Relaxed structures: Im-3m Na(100) on Pm-3m LaZn(100)

4 cells of Na(100) on 5 of LaZn(100), with [010] along [012]; the film is strained by −0.1% and −0.1% in the plane and +0.8% along its normal. The learned potential PET-MAD placed the film on the substrate, for up to three pairs of terminations. DFT then relaxed up to 6 Å on each side of the interface, with the rest of the substrate held and the rest of the film rigid, and the same atoms of each slab alone.

The interface (La20Na24Zn20), relaxed in r2SCAN+rVV10:
64
Lattice="3.7364 7.4728 0 -7.4728 3.7364 0 0 0 38.4" pbc="T T F"
La -3.738 3.726 6.872
La -0.001 3.726 6.872
La -3.738 7.463 6.872
La -0.001 7.463 6.872
La -3.738 11.199 6.872
Zn -1.865 1.863 8.498
Zn -5.602 5.599 8.498
Zn -1.865 5.599 8.498
Zn 1.871 5.599 8.498
Zn -1.865 9.336 8.498
La -3.738 3.735 10.451
La -0.001 3.735 10.451
La -3.738 7.472 10.451
La -0.001 7.472 10.451
La 3.735 7.472 10.451
Zn -1.868 1.868 12.243
Zn -5.605 5.605 12.243
Zn -1.868 5.605 12.243
Zn 1.868 5.605 12.243
Zn -1.868 9.341 12.243
La 0 0 14.112
La -3.736 3.736 14.112
La 0 3.736 14.112
La -3.736 7.473 14.112
La 0 7.473 14.112
Zn -1.869 5.605 15.877
Zn -1.84 1.796 15.963
Zn -5.678 5.577 15.96
Zn 1.94 5.632 15.959
Zn -1.897 9.41 15.962
La -0.083 3.714 17.706
La -3.762 3.818 17.699
La 0.023 7.384 17.704
La -3.656 7.497 17.704
La -0.003 0.004 18.137
Zn -1.877 5.599 19.586
Zn -1.415 9.346 19.642
Zn -2.337 1.861 19.651
Zn 1.878 5.143 19.66
Zn -5.61 6.068 19.657
Na -0.549 3.406 21.277
Na -4.073 4.264 21.277
Na 0.311 6.934 21.276
Na -3.188 7.793 21.281
Na 3.723 7.464 21.939
Na -3.716 1.866 23.247
Na 1.866 3.732 23.211
Na -1.872 5.593 23.659
Na -0.875 2.596 25.297
Na -4.88 4.62 25.285
Na 1.139 6.574 25.288
Na -2.852 8.603 25.282
Na -1.867 5.597 27.632
Na -5.603 7.465 27.632
Na 0.001 9.334 27.632
Na -3.735 11.202 27.632
Na -0.941 2.785 29.724
Na -4.677 4.653 29.724
Na 0.927 6.521 29.724
Na -2.809 8.389 29.724
Na -1.873 5.59 31.846
Na -5.609 7.458 31.846
Na -0.005 9.327 31.846
Na -3.741 11.195 31.846

The strained slab of Im-3m Na(100) alone (Na24), relaxed in r2SCAN+rVV10:
24
Lattice="3.7364 7.4728 0 -7.4728 3.7364 0 0 0 24" pbc="T T F"
Na -0.929 2.795 6.552
Na -4.669 4.665 6.553
Na 0.934 6.536 6.551
Na -2.805 8.403 6.553
Na 1.866 3.731 8.694
Na -1.869 5.597 8.692
Na -0.001 9.335 8.692
Na -3.739 11.201 8.695
Na -0.938 2.794 10.867
Na -4.673 4.663 10.866
Na 0.929 6.531 10.867
Na -2.805 8.397 10.866
Na 1.865 3.728 13.063
Na -1.872 5.596 13.063
Na 3.733 7.464 13.063
Na -0.003 9.332 13.063
Na -0.946 2.783 15.155
Na -4.682 4.652 15.155
Na 0.923 6.52 15.155
Na -2.814 8.388 15.155
Na 1.859 3.721 17.277
Na -1.878 5.589 17.277
Na 3.727 7.457 17.277
Na -0.01 9.325 17.277

The interface (La20Na24Zn20), relaxed in r2SCAN+rVV10:
64
Lattice="3.7364 7.4728 0 -7.4728 3.7364 0 0 0 40.32" pbc="T T F"
Zn -1.862 1.861 7.214
Zn -5.598 5.598 7.214
Zn -1.862 5.598 7.214
Zn 1.875 5.598 7.214
Zn -1.862 9.334 7.214
La -3.733 3.729 8.879
La 0.003 3.729 8.879
La -3.733 7.466 8.879
La 0.003 7.466 8.879
La -3.733 11.202 8.879
Zn -1.861 1.869 10.739
Zn -5.597 5.605 10.739
Zn -1.861 5.605 10.739
Zn 1.876 5.605 10.739
Zn -1.861 9.342 10.739
La 0 0 12.605
La -3.736 3.736 12.605
La 0 3.736 12.605
La -3.736 7.473 12.605
La 0 7.473 12.605
Zn -1.868 1.868 14.473
Zn -5.605 5.605 14.473
Zn -1.868 5.605 14.473
Zn 1.868 5.605 14.473
Zn -1.868 9.341 14.473
La -3.733 3.731 16.302
La -0.003 3.745 16.3
La -3.729 7.476 16.304
La 0 7.476 16.288
La 3.728 7.47 16.3
Zn -5.61 5.604 18.146
Zn -1.861 1.855 18.163
Zn -1.869 5.622 18.161
Zn 1.849 5.604 18.161
Zn -1.853 9.351 18.162
La -0.002 7.478 19.837
La -0.027 3.697 19.872
La -3.709 3.785 19.869
La -3.783 7.503 19.864
La -3.696 11.184 19.873
Na -1.637 1.523 22.717
Na 1.509 5.373 22.721
Na -2.116 5.981 22.718
Na -1.516 9.589 22.714
Na -5.61 5.615 23.569
Na -1.849 3.76 25
Na -3.739 9.387 25.008
Na -0.001 7.497 25.164
Na -0.753 1.017 26.903
Na -4.713 3.021 26.888
Na 0.987 4.521 26.901
Na -2.991 6.519 26.883
Na -1.867 3.77 29.206
Na -5.603 5.638 29.206
Na 0.002 7.506 29.206
Na -3.735 9.374 29.206
Na -0.941 0.957 31.297
Na -4.677 2.825 31.297
Na 0.927 4.693 31.297
Na -2.809 6.562 31.297
Na -1.873 3.763 33.419
Na -5.609 5.631 33.419
Na -0.005 7.499 33.419
Na -3.741 9.367 33.419
